Relaxed surfaces of Y3Ga5O12 (Ia-3d)

Miller indices refer to the conventional cell with roughly a = 12.3 Å. A slab's termination, or an adsorbate's site, needn't be the most stable one. Unless it was free, the lattice is the bulk crystal's, which may come from another functional.

A (110) slab with CO added as an adsorbate (1 C, 20 Ga, 49 O and 12 Y atoms), relaxed in r2SCAN with the first 48 atoms held:
82
Lattice="10.6369 0 0 -3.5456 10.0286 0 0 0 23.985" pbc="T T F"
O 3.864 6.459 6.413
O 0.446 0.59 6.55
Ga 4.902 7.826 6.644
O 4.525 9.595 6.714
O 7.444 4.818 6.872
O 1.437 9.38 6.904
Ga 1.466 1.879 7.119
O 3.21 1.62 7.235
O -1.644 8.065 7.201
Ga 6.277 0.405 7.44
Ga 9.495 0.641 7.422
O 8.866 2.317 7.562
Y -1.269 4.568 7.561
Y 2.478 5.417 7.635
O 1.14 3.535 7.759
O 6.086 2.256 7.969
O 0.498 6.125 8.034
O 6.011 7.369 8.059
Y -0.349 9.456 8.055
Ga 4.331 2.389 8.523
Y 6.235 4.959 8.493
Ga 7.924 7.6 8.528
O 3.991 4.203 8.816
O 8.258 5.847 9.123
O 9.378 0.06 9.201
O 3.032 9.969 9.201
Y 7.978 1.88 9.657
Ga 0.886 3.134 9.657
O -0.906 3.571 9.68
O 2.678 6.458 9.68
Ga 0.886 6.895 9.657
Y 4.432 8.148 9.657
O 4.059 1.305 9.92
O -2.286 8.723 9.92
O 1.259 1.365 10.024
O 0.514 8.664 10.024
O 7.214 3.926 10.502
O 5.196 6.103 10.502
Ga 0 0 10.743
Ga 5.318 0 10.743
Ga -1.773 5.014 10.743
Ga 3.546 5.014 10.743
O 1.895 3.926 10.983
O -0.123 6.103 10.983
O 6.578 1.365 11.461
O 5.832 8.664 11.461
O 9.378 1.305 11.565
O 3.032 8.723 11.565
Y 2.81 1.827 11.734
O 4.365 3.535 11.708
Ga 6.121 3.188 11.823
Ga 6.253 6.873 11.811
Y -1.001 8.234 11.778
O 8.059 6.492 11.854
O 1.288 0.034 12.278
O 0.577 9.994 12.285
O -1.356 4.23 12.518
O 2.993 5.788 12.465
Ga 2.462 7.555 12.793
Ga 9.66 2.492 12.9
Y 4.442 9.817 12.913
Y 0.799 5.001 12.985
O 0.699 7.365 13.086
O 0.767 2.551 13.455
O 5.886 6.255 13.456
O 6.565 3.691 13.666
Ga 1.296 0.797 14.006
Y 8.001 5.71 13.971
O 3.759 8.018 14.04
Ga 4.297 0.051 14.202
O 3.019 1.379 14.182
O 8.627 1.624 14.192
O 6.075 0.584 14.391
Ga 6.907 2.114 14.384
Y 4.053 5.952 14.455
O -0.645 5.716 14.699
C -2.7 8.23 14.696
O 1.986 5.885 14.959
Ga 0.539 7.067 15.033
O -3.043 9.501 15.01
O 7.515 7.373 15.515
O 0.463 8.797 15.452

A (110) slab with CO added as an adsorbate (1 C, 20 Ga, 49 O and 12 Y atoms), relaxed in r2SCAN with the first 48 atoms held:
82
Lattice="10.6369 0 0 -3.5456 10.0286 0 0 0 23.985" pbc="T T F"
O 3.864 6.459 6.413
O 0.446 0.59 6.55
Ga 4.902 7.826 6.644
O 4.525 9.595 6.714
O 7.444 4.818 6.872
O 1.437 9.38 6.904
Ga 1.466 1.879 7.119
O 3.21 1.62 7.235
O -1.644 8.065 7.201
Ga 6.277 0.405 7.44
Ga 9.495 0.641 7.422
O 8.866 2.317 7.562
Y -1.269 4.568 7.561
Y 2.478 5.417 7.635
O 1.14 3.535 7.759
O 6.086 2.256 7.969
O 0.498 6.125 8.034
O 6.011 7.369 8.059
Y -0.349 9.456 8.055
Ga 4.331 2.389 8.523
Y 6.235 4.959 8.493
Ga 7.924 7.6 8.528
O 3.991 4.203 8.816
O 8.258 5.847 9.123
O 9.378 0.06 9.201
O 3.032 9.969 9.201
Y 7.978 1.88 9.657
Ga 0.886 3.134 9.657
O -0.906 3.571 9.68
O 2.678 6.458 9.68
Ga 0.886 6.895 9.657
Y 4.432 8.148 9.657
O 4.059 1.305 9.92
O -2.286 8.723 9.92
O 1.259 1.365 10.024
O 0.514 8.664 10.024
O 7.214 3.926 10.502
O 5.196 6.103 10.502
Ga 0 0 10.743
Ga 5.318 0 10.743
Ga -1.773 5.014 10.743
Ga 3.546 5.014 10.743
O 1.895 3.926 10.983
O -0.123 6.103 10.983
O 6.578 1.365 11.461
O 5.832 8.664 11.461
O 9.378 1.305 11.565
O 3.032 8.723 11.565
Ga 6.102 3.103 11.729
O 4.387 3.659 11.745
Y 2.696 1.855 11.765
Ga 6.217 6.858 11.846
Y -0.903 8.267 11.75
O 8.043 6.443 11.909
O -2.2 9.947 12.214
O 4.057 0.118 12.25
O 2.917 5.744 12.441
O -1.267 4.112 12.609
Y 0.697 5.245 12.942
Ga 2.683 7.588 12.925
Ga 9.775 2.317 12.994
O 0.839 7.501 13.134
O 5.835 6.001 13.428
Y 5.007 9.436 13.466
O 0.866 2.115 13.595
O 6.424 3.499 13.625
Y 7.888 5.337 13.824
O 3.66 2.392 13.946
Y 4.152 4.598 13.874
Ga 1.107 0.219 14.049
Ga 4.161 0.619 14.067
O 8.564 1.622 14.249
Ga 6.803 1.831 14.178
O 3.852 7.876 14.219
O -0.991 6.259 14.448
O 6.824 9.243 14.493
O 5.854 0.47 14.714
O -0.706 9.444 14.675
O 1.937 5.517 14.899
Ga 0.156 7.629 14.945
C 1.693 6.459 15.818
O 2.219 6.543 16.888

A (110) slab with CO added as an adsorbate (1 C, 20 Ga, 49 O and 12 Y atoms), relaxed in r2SCAN with the first 48 atoms held:
82
Lattice="10.6369 0 0 -3.5456 10.0286 0 0 0 23.985" pbc="T T F"
O 3.864 6.459 6.413
O 0.446 0.59 6.55
Ga 4.902 7.826 6.644
O 4.525 9.595 6.714
O 7.444 4.818 6.872
O 1.437 9.38 6.904
Ga 1.466 1.879 7.119
O 3.21 1.62 7.235
O -1.644 8.065 7.201
Ga 6.277 0.405 7.44
Ga 9.495 0.641 7.422
O 8.866 2.317 7.562
Y -1.269 4.568 7.561
Y 2.478 5.417 7.635
O 1.14 3.535 7.759
O 6.086 2.256 7.969
O 0.498 6.125 8.034
O 6.011 7.369 8.059
Y -0.349 9.456 8.055
Ga 4.331 2.389 8.523
Y 6.235 4.959 8.493
Ga 7.924 7.6 8.528
O 3.991 4.203 8.816
O 8.258 5.847 9.123
O 9.378 0.06 9.201
O 3.032 9.969 9.201
Y 7.978 1.88 9.657
Ga 0.886 3.134 9.657
O -0.906 3.571 9.68
O 2.678 6.458 9.68
Ga 0.886 6.895 9.657
Y 4.432 8.148 9.657
O 4.059 1.305 9.92
O -2.286 8.723 9.92
O 1.259 1.365 10.024
O 0.514 8.664 10.024
O 7.214 3.926 10.502
O 5.196 6.103 10.502
Ga 0 0 10.743
Ga 5.318 0 10.743
Ga -1.773 5.014 10.743
Ga 3.546 5.014 10.743
O 1.895 3.926 10.983
O -0.123 6.103 10.983
O 6.578 1.365 11.461
O 5.832 8.664 11.461
O 9.378 1.305 11.565
O 3.032 8.723 11.565
O 4.281 3.487 11.592
Y 2.746 1.798 11.743
Ga 6.023 3.137 11.733
Y -0.959 8.198 11.723
O 8.077 6.452 11.916
Ga 6.278 6.876 11.875
O -2.249 9.94 12.29
O 0.569 10.018 12.307
O -1.281 4.158 12.422
O 3.02 5.791 12.409
Y 0.822 4.943 12.846
Ga 2.494 7.564 12.805
Y 4.589 9.755 13.041
Ga 9.659 2.365 13.064
O 0.726 7.345 13.07
O 0.874 2.651 13.252
O 5.951 3.706 13.628
O 6.092 6.373 13.635
Ga 1.06 0.831 13.929
Y 7.999 5.152 13.889
O 3.832 7.895 14.029
O 9.903 0.586 14.153
Ga 0.712 10.02 14.221
O 2.816 1.151 14.328
Y 4.115 5.746 14.285
O 6.091 0.581 14.4
Ga 6.668 2.228 14.363
O 8.349 2.816 14.408
O -0.856 5.901 14.716
O 1.983 5.747 14.869
Ga 0.592 6.986 14.991
O 0.538 8.71 15.464
C 8.007 5.147 16.607
O 8.427 5.181 17.65

A (110) slab with CO added as an adsorbate (1 C, 20 Ga, 49 O and 12 Y atoms), relaxed in r2SCAN with the first 48 atoms held:
82
Lattice="10.6369 0 0 -3.5456 10.0286 0 0 0 23.985" pbc="T T F"
O 3.864 6.459 6.413
O 0.446 0.59 6.55
Ga 4.902 7.826 6.644
O 4.525 9.595 6.714
O 7.444 4.818 6.872
O 1.437 9.38 6.904
Ga 1.466 1.879 7.119
O 3.21 1.62 7.235
O -1.644 8.065 7.201
Ga 6.277 0.405 7.44
Ga 9.495 0.641 7.422
O 8.866 2.317 7.562
Y -1.269 4.568 7.561
Y 2.478 5.417 7.635
O 1.14 3.535 7.759
O 6.086 2.256 7.969
O 0.498 6.125 8.034
O 6.011 7.369 8.059
Y -0.349 9.456 8.055
Ga 4.331 2.389 8.523
Y 6.235 4.959 8.493
Ga 7.924 7.6 8.528
O 3.991 4.203 8.816
O 8.258 5.847 9.123
O 9.378 0.06 9.201
O 3.032 9.969 9.201
Y 7.978 1.88 9.657
Ga 0.886 3.134 9.657
O -0.906 3.571 9.68
O 2.678 6.458 9.68
Ga 0.886 6.895 9.657
Y 4.432 8.148 9.657
O 4.059 1.305 9.92
O -2.286 8.723 9.92
O 1.259 1.365 10.024
O 0.514 8.664 10.024
O 7.214 3.926 10.502
O 5.196 6.103 10.502
Ga 0 0 10.743
Ga 5.318 0 10.743
Ga -1.773 5.014 10.743
Ga 3.546 5.014 10.743
O 1.895 3.926 10.983
O -0.123 6.103 10.983
O 6.578 1.365 11.461
O 5.832 8.664 11.461
O 9.378 1.305 11.565
O 3.032 8.723 11.565
Ga 6.04 3.203 11.697
Y 2.614 1.85 11.795
Ga 6.343 6.873 11.767
Y -0.894 8.252 11.842
O 4.327 3.699 11.888
O 8.13 6.471 11.926
O 4.042 0.065 12.172
O 1.294 0.007 12.419
O -1.415 4.08 12.442
O 2.854 5.751 12.446
Y 0.672 5.045 12.832
Ga -0.813 2.33 12.936
Ga 2.603 7.601 12.906
O 0.912 2.813 13.136
O 0.839 7.439 13.235
O 6.061 6.132 13.438
Ga 6.878 1.569 13.532
O 6.48 3.374 13.546
Y 5.122 9.199 13.681
Y 8 5.171 13.844
Y 4.243 5.164 13.959
Ga 0.766 9.966 13.993
O 8.607 1.464 14.096
O 3.607 1.796 14.061
O 3.883 7.426 14.207
O 6.096 0.127 14.281
Ga 1.282 0.001 14.367
O -0.749 5.751 14.513
O -0.712 9.045 14.552
O 6.871 9.174 14.738
C 2.744 2.355 14.901
O 2.912 3.592 15.141
O 1.807 1.631 15.378
Ga 0.254 7.195 15.39

A (110) slab (20 Ga, 48 O and 12 Y atoms), relaxed in r2SCAN with the first 48 atoms held:
80
Lattice="10.6369 0 0 -3.5456 10.0286 0 0 0 23.985" pbc="T T F"
O 3.864 6.459 6.413
O 0.446 0.59 6.55
Ga 4.902 7.826 6.644
O 4.525 9.595 6.714
O 7.444 4.818 6.872
O 1.437 9.38 6.904
Ga 1.466 1.879 7.119
O 3.21 1.62 7.235
O -1.644 8.065 7.201
Ga 6.277 0.405 7.44
Ga 9.495 0.641 7.422
O 8.866 2.317 7.562
Y -1.269 4.568 7.561
Y 2.478 5.417 7.635
O 1.14 3.535 7.759
O 6.086 2.256 7.969
O 0.498 6.125 8.034
O 6.011 7.369 8.059
Y -0.349 9.456 8.055
Ga 4.331 2.389 8.523
Y 6.235 4.959 8.493
Ga 7.924 7.6 8.528
O 3.991 4.203 8.816
O 8.258 5.847 9.123
O 9.378 0.06 9.201
O 3.032 9.969 9.201
Y 7.978 1.88 9.657
Ga 0.886 3.134 9.657
O -0.906 3.571 9.68
O 2.678 6.458 9.68
Ga 0.886 6.895 9.657
Y 4.432 8.148 9.657
O 4.059 1.305 9.92
O -2.286 8.723 9.92
O 1.259 1.365 10.024
O 0.514 8.664 10.024
O 7.214 3.926 10.502
O 5.196 6.103 10.502
Ga 0 0 10.743
Ga 5.318 0 10.743
Ga -1.773 5.014 10.743
Ga 3.546 5.014 10.743
O 1.895 3.926 10.983
O -0.123 6.103 10.983
O 6.578 1.365 11.461
O 5.832 8.664 11.461
O 9.378 1.305 11.565
O 3.032 8.723 11.565
Ga 6.034 3.151 11.695
O 4.292 3.54 11.71
Y -0.951 8.244 11.719
Y 2.743 1.785 11.771
Ga 6.242 6.883 11.844
O 8.049 6.486 11.924
O -2.234 9.994 12.238
O 0.547 9.998 12.307
O 2.969 5.83 12.431
O -1.383 4.212 12.483
Ga 2.448 7.65 12.823
Ga 9.607 2.458 12.901
Y 0.806 4.972 12.892
O 0.685 7.335 13.1
O 0.741 2.597 13.347
Y 4.988 9.573 13.396
O 6.368 3.629 13.552
O 5.956 6.396 13.603
Y 7.911 5.345 13.849
Ga 1.067 0.746 13.982
Ga 6.663 1.926 14.028
O 8.438 1.747 14.145
O 2.804 1.257 14.238
O 3.691 7.9 14.174
Ga 0.591 10.018 14.267
Y 3.965 5.809 14.355
O 6.775 9.78 14.465
O 5.858 0.522 14.623
O -0.922 5.831 14.736
O 1.862 5.724 14.903
Ga 0.467 6.981 15.016
O 0.219 8.689 15.452

A (110) slab with N2 added as an adsorbate (20 Ga, 2 N, 48 O and 12 Y atoms), relaxed in r2SCAN with the first 48 atoms held:
82
Lattice="10.6369 0 0 -3.5456 10.0286 0 0 0 23.985" pbc="T T F"
O 3.864 6.459 6.413
O 0.446 0.59 6.55
Ga 4.902 7.826 6.644
O 4.525 9.595 6.714
O 7.444 4.818 6.872
O 1.437 9.38 6.904
Ga 1.466 1.879 7.119
O 3.21 1.62 7.235
O -1.644 8.065 7.201
Ga 6.277 0.405 7.44
Ga 9.495 0.641 7.422
O 8.866 2.317 7.562
Y -1.269 4.568 7.561
Y 2.478 5.417 7.635
O 1.14 3.535 7.759
O 6.086 2.256 7.969
O 0.498 6.125 8.034
O 6.011 7.369 8.059
Y -0.349 9.456 8.055
Ga 4.331 2.389 8.523
Y 6.235 4.959 8.493
Ga 7.924 7.6 8.528
O 3.991 4.203 8.816
O 8.258 5.847 9.123
O 9.378 0.06 9.201
O 3.032 9.969 9.201
Y 7.978 1.88 9.657
Ga 0.886 3.134 9.657
O -0.906 3.571 9.68
O 2.678 6.458 9.68
Ga 0.886 6.895 9.657
Y 4.432 8.148 9.657
O 4.059 1.305 9.92
O -2.286 8.723 9.92
O 1.259 1.365 10.024
O 0.514 8.664 10.024
O 7.214 3.926 10.502
O 5.196 6.103 10.502
Ga 0 0 10.743
Ga 5.318 0 10.743
Ga -1.773 5.014 10.743
Ga 3.546 5.014 10.743
O 1.895 3.926 10.983
O -0.123 6.103 10.983
O 6.578 1.365 11.461
O 5.832 8.664 11.461
O 9.378 1.305 11.565
O 3.032 8.723 11.565
O 4.282 3.486 11.59
Y 2.745 1.8 11.742
Ga 6.022 3.138 11.733
Y -0.957 8.199 11.723
O 8.075 6.447 11.914
Ga 6.274 6.875 11.881
O -2.251 9.939 12.292
O 0.568 10.023 12.307
O -1.277 4.155 12.415
O 3.019 5.79 12.406
Y 0.827 4.948 12.849
Ga 2.499 7.559 12.806
Y 4.583 9.758 13.033
Ga 9.661 2.363 13.069
O 0.728 7.356 13.066
O 0.876 2.652 13.253
O 5.945 3.708 13.634
O 6.105 6.37 13.644
Ga 1.06 0.832 13.93
Y 8.017 5.152 13.867
O 3.842 7.898 14.023
O 9.899 0.595 14.154
Ga 0.714 10.016 14.22
O 2.815 1.144 14.334
Y 4.121 5.743 14.3
O 6.095 0.581 14.4
Ga 6.668 2.229 14.361
O 8.345 2.833 14.409
O -0.87 5.908 14.7
O 1.974 5.751 14.86
Ga 0.575 6.985 14.985
O 0.553 8.708 15.468
N 4.455 6.616 16.843
N 4.397 7.198 17.764

A (110) slab with N2 added as an adsorbate (20 Ga, 2 N, 48 O and 12 Y atoms), relaxed in r2SCAN with the first 48 atoms held:
82
Lattice="10.6369 0 0 -3.5456 10.0286 0 0 0 23.985" pbc="T T F"
O 3.864 6.459 6.413
O 0.446 0.59 6.55
Ga 4.902 7.826 6.644
O 4.525 9.595 6.714
O 7.444 4.818 6.872
O 1.437 9.38 6.904
Ga 1.466 1.879 7.119
O 3.21 1.62 7.235
O -1.644 8.065 7.201
Ga 6.277 0.405 7.44
Ga 9.495 0.641 7.422
O 8.866 2.317 7.562
Y -1.269 4.568 7.561
Y 2.478 5.417 7.635
O 1.14 3.535 7.759
O 6.086 2.256 7.969
O 0.498 6.125 8.034
O 6.011 7.369 8.059
Y -0.349 9.456 8.055
Ga 4.331 2.389 8.523
Y 6.235 4.959 8.493
Ga 7.924 7.6 8.528
O 3.991 4.203 8.816
O 8.258 5.847 9.123
O 9.378 0.06 9.201
O 3.032 9.969 9.201
Y 7.978 1.88 9.657
Ga 0.886 3.134 9.657
O -0.906 3.571 9.68
O 2.678 6.458 9.68
Ga 0.886 6.895 9.657
Y 4.432 8.148 9.657
O 4.059 1.305 9.92
O -2.286 8.723 9.92
O 1.259 1.365 10.024
O 0.514 8.664 10.024
O 7.214 3.926 10.502
O 5.196 6.103 10.502
Ga 0 0 10.743
Ga 5.318 0 10.743
Ga -1.773 5.014 10.743
Ga 3.546 5.014 10.743
O 1.895 3.926 10.983
O -0.123 6.103 10.983
O 6.578 1.365 11.461
O 5.832 8.664 11.461
O 9.378 1.305 11.565
O 3.032 8.723 11.565
Ga 6.034 3.15 11.697
O 4.292 3.534 11.7
Y -0.952 8.243 11.718
Y 2.743 1.784 11.773
Ga 6.239 6.883 11.845
O 8.047 6.489 11.922
O -2.237 9.992 12.238
O 0.549 9.998 12.312
O 2.972 5.828 12.433
O -1.379 4.22 12.486
Ga 2.444 7.642 12.817
Ga 9.604 2.464 12.898
Y 0.82 4.969 12.886
O 0.677 7.33 13.1
O 0.739 2.596 13.345
Y 4.972 9.586 13.375
O 6.365 3.637 13.55
O 5.951 6.404 13.603
Y 7.907 5.353 13.848
Ga 1.057 0.742 13.98
Ga 6.659 1.942 14.047
O 8.434 1.755 14.144
O 2.793 1.251 14.241
O 3.676 7.92 14.175
Ga 0.589 10.023 14.272
Y 3.969 5.833 14.39
O 6.758 9.781 14.46
O 5.845 0.546 14.648
O -0.949 5.85 14.767
O 1.852 5.727 14.904
Ga 0.456 6.983 15.016
O 0.228 8.692 15.458
N 4.88 6.697 16.829
N 5.155 7.309 17.69

A (110) slab (20 Ga, 48 O and 12 Y atoms), relaxed in r2SCAN with the first 48 atoms held:
80
Lattice="10.6369 0 0 -3.5456 10.0286 0 0 0 23.985" pbc="T T F"
O 3.864 6.459 6.413
O 0.446 0.59 6.55
Ga 4.902 7.826 6.644
O 4.525 9.595 6.714
O 7.444 4.818 6.872
O 1.437 9.38 6.904
Ga 1.466 1.879 7.119
O 3.21 1.62 7.235
O -1.644 8.065 7.201
Ga 6.277 0.405 7.44
Ga 9.495 0.641 7.422
O 8.866 2.317 7.562
Y -1.269 4.568 7.561
Y 2.478 5.417 7.635
O 1.14 3.535 7.759
O 6.086 2.256 7.969
O 0.498 6.125 8.034
O 6.011 7.369 8.059
Y -0.349 9.456 8.055
Ga 4.331 2.389 8.523
Y 6.235 4.959 8.493
Ga 7.924 7.6 8.528
O 3.991 4.203 8.816
O 8.258 5.847 9.123
O 9.378 0.06 9.201
O 3.032 9.969 9.201
Y 7.978 1.88 9.657
Ga 0.886 3.134 9.657
O -0.906 3.571 9.68
O 2.678 6.458 9.68
Ga 0.886 6.895 9.657
Y 4.432 8.148 9.657
O 4.059 1.305 9.92
O -2.286 8.723 9.92
O 1.259 1.365 10.024
O 0.514 8.664 10.024
O 7.214 3.926 10.502
O 5.196 6.103 10.502
Ga 0 0 10.743
Ga 5.318 0 10.743
Ga -1.773 5.014 10.743
Ga 3.546 5.014 10.743
O 1.895 3.926 10.983
O -0.123 6.103 10.983
O 6.578 1.365 11.461
O 5.832 8.664 11.461
O 9.378 1.305 11.565
O 3.032 8.723 11.565
O 4.283 3.488 11.593
Y 2.744 1.799 11.744
Ga 6.023 3.137 11.735
Y -0.957 8.2 11.724
O 8.075 6.447 11.916
Ga 6.274 6.875 11.882
O -2.251 9.94 12.292
O 0.568 10.02 12.306
O -1.28 4.154 12.414
O 3.022 5.79 12.408
Ga 2.496 7.565 12.808
Y 0.82 4.948 12.852
Y 4.587 9.757 13.039
Ga 9.66 2.362 13.068
O 0.729 7.352 13.066
O 0.874 2.653 13.254
O 5.943 3.707 13.638
O 6.103 6.367 13.645
Ga 1.06 0.833 13.931
Y 8.017 5.149 13.869
O 3.842 7.893 14.024
O 9.9 0.594 14.153
Ga 0.711 10.018 14.221
O 2.816 1.152 14.327
Y 4.111 5.743 14.283
O 6.092 0.577 14.398
Ga 6.664 2.226 14.365
O 8.341 2.83 14.404
O -0.858 5.893 14.691
O 1.982 5.754 14.864
Ga 0.578 6.984 14.989
O 0.535 8.708 15.463
